Relaxed crystal structures

Pb5Ta4O15 (P-3c1), relaxed in r2SCAN:
{"group": "P-3c1", "cell": {"a": 5.697, "c": 23.092}, "sites": [["Pb", "2a", 0, 0, 0.25], ["Pb", "4d", "1/3", "2/3", 0.0232], ["Pb", "4d", "1/3", "2/3", 0.3656], ["Ta", "4c", 0, 0, 0.0946], ["Ta", "4d", "1/3", "2/3", 0.1988], ["O", "6f", 0.4771, 0, 0.25], ["O", "12g", 0.139, 0.3348, 0.4448], ["O", "12g", 0.1443, 0.3303, 0.6534]]}

Rb4U5O15 (P4/mmm), relaxed in r2SCAN:
{"group": "P4/mmm", "cell": {"a": 4.302, "c": 21.528}, "sites": [["U", "2g", 0, 0, 0.0965], ["U", "2g", 0, 0, 0.2981], ["U", "1b", 0, 0, 0.5], ["Rb", "2h", 0.5, 0.5, 0.1968], ["Rb", "2h", 0.5, 0.5, 0.399], ["O", "1a", 0, 0, 0], ["O", "2g", 0, 0, 0.1966], ["O", "2g", 0, 0, 0.399], ["O", "4i", 0, 0.5, 0.1017], ["O", "4i", 0, 0.5, 0.2984], ["O", "2e", 0, 0.5, 0.5]]}

Ba5Pa4O15 (P-3c1), relaxed in r2SCAN:
{"group": "P-3c1", "cell": {"a": 6.231, "c": 24.603}, "sites": [["Ba", "2a", 0, 0, 0.25], ["Ba", "4d", "1/3", "2/3", 0.026], ["Ba", "4d", "1/3", "2/3", 0.3646], ["Pa", "4c", 0, 0, 0.093], ["Pa", "4d", "1/3", "2/3", 0.1985], ["O", "6f", 0.443, 0, 0.25], ["O", "12g", 0.0986, 0.3353, 0.4443], ["O", "12g", 0.1084, 0.3299, 0.654]]}

Zr5Sn4O15 (P-1), relaxed in r2SCAN:
{"group": "P-1", "cell": {"a": 5.088, "b": 5.268, "c": 24.107, "alpha": 83.29, "beta": 94.52, "gamma": 89.47}, "sites": [["Zr", "2i", 0.2601, 0.0171, 0.0463], ["Zr", "2i", 0.6991, 0.5085, 0.0636], ["Zr", "2i", 0.2214, 0.3762, 0.1561], ["Zr", "2i", 0.6652, 0.8672, 0.1742], ["Zr", "2i", 0.1803, 0.9174, 0.269], ["Sn", "2i", 0.6226, 0.3924, 0.279], ["Sn", "2i", 0.221, 0.3133, 0.3881], ["Sn", "2i", 0.6922, 0.8152, 0.388], ["Sn", "2i", 0.2715, 0.7513, 0.4989], ["O", "2i", 0.9136, 0.8226, 0.0358], ["O", "2i", 0.0473, 0.3022, 0.0744], ["O", "2i", 0.8735, 0.5797, 0.1459], ["O", "2i", 0.013, 0.0574, 0.1849], ["O", "2i", 0.8461, 0.7058, 0.2577], ["O", "2i", 0.964, 0.1963, 0.2928], ["O", "2i", 0.5502, 0.2565, 0.0046], ["O", "2i", 0.409, 0.7031, 0.1055], ["O", "2i", 0.5139, 0.1794, 0.1144], ["O", "2i", 0.3772, 0.6266, 0.2153], ["O", "2i", 0.472, 0.1421, 0.2236], ["O", "2i", 0.4056, 0.6146, 0.3277], ["O", "2i", 0.4517, 0.111, 0.3335], ["O", "2i", 0.4911, 0.0243, 0.4445], ["O", "2i", 0.4895, 0.5275, 0.4429]]}

Zr2SnO5 (P-1), relaxed in r2SCAN:
{"group": "P-1", "cell": {"a": 5.087, "b": 5.289, "c": 24.146, "alpha": 83.37, "beta": 94.86, "gamma": 89.49}, "sites": [["Zr", "2i", 0.2615, 0.0174, 0.0462], ["Zr", "2i", 0.701, 0.5091, 0.0633], ["Zr", "2i", 0.2258, 0.3765, 0.1554], ["Zr", "2i", 0.6718, 0.8684, 0.1734], ["Zr", "2i", 0.1906, 0.9158, 0.2682], ["Zr", "2i", 0.6289, 0.3932, 0.278], ["Sn", "2i", 0.2208, 0.3148, 0.3875], ["Sn", "2i", 0.6856, 0.8158, 0.3881], ["Sn", "2i", 0.2717, 0.7514, 0.4993], ["O", "2i", 0.9131, 0.8259, 0.0363], ["O", "2i", 0.0519, 0.3072, 0.0733], ["O", "2i", 0.8763, 0.5771, 0.146], ["O", "2i", 0.0188, 0.0579, 0.1828], ["O", "2i", 0.8533, 0.7119, 0.2572], ["O", "2i", 0.9705, 0.1979, 0.2893], ["O", "2i", 0.5503, 0.2569, 0.0046], ["O", "2i", 0.4132, 0.7045, 0.1049], ["O", "2i", 0.5177, 0.1803, 0.114], ["O", "2i", 0.3824, 0.6285, 0.2141], ["O", "2i", 0.4777, 0.1412, 0.223], ["O", "2i", 0.4023, 0.6197, 0.3277], ["O", "2i", 0.4563, 0.1131, 0.3341], ["O", "2i", 0.4852, 0.0246, 0.4446], ["O", "2i", 0.4845, 0.5275, 0.4429]]}

Tl4Pa5O15 (P4/mmm), relaxed in r2SCAN:
{"group": "P4/mmm", "cell": {"a": 4.354, "c": 21.803}, "sites": [["Pa", "2g", 0, 0, 0.0968], ["Pa", "2g", 0, 0, 0.2985], ["Pa", "1b", 0, 0, 0.5], ["Tl", "2h", 0.5, 0.5, 0.1909], ["Tl", "2h", 0.5, 0.5, 0.3976], ["O", "1a", 0, 0, 0], ["O", "2g", 0, 0, 0.1995], ["O", "2g", 0, 0, 0.3997], ["O", "4i", 0, 0.5, 0.1067], ["O", "4i", 0, 0.5, 0.3017], ["O", "2e", 0, 0.5, 0.5]]}
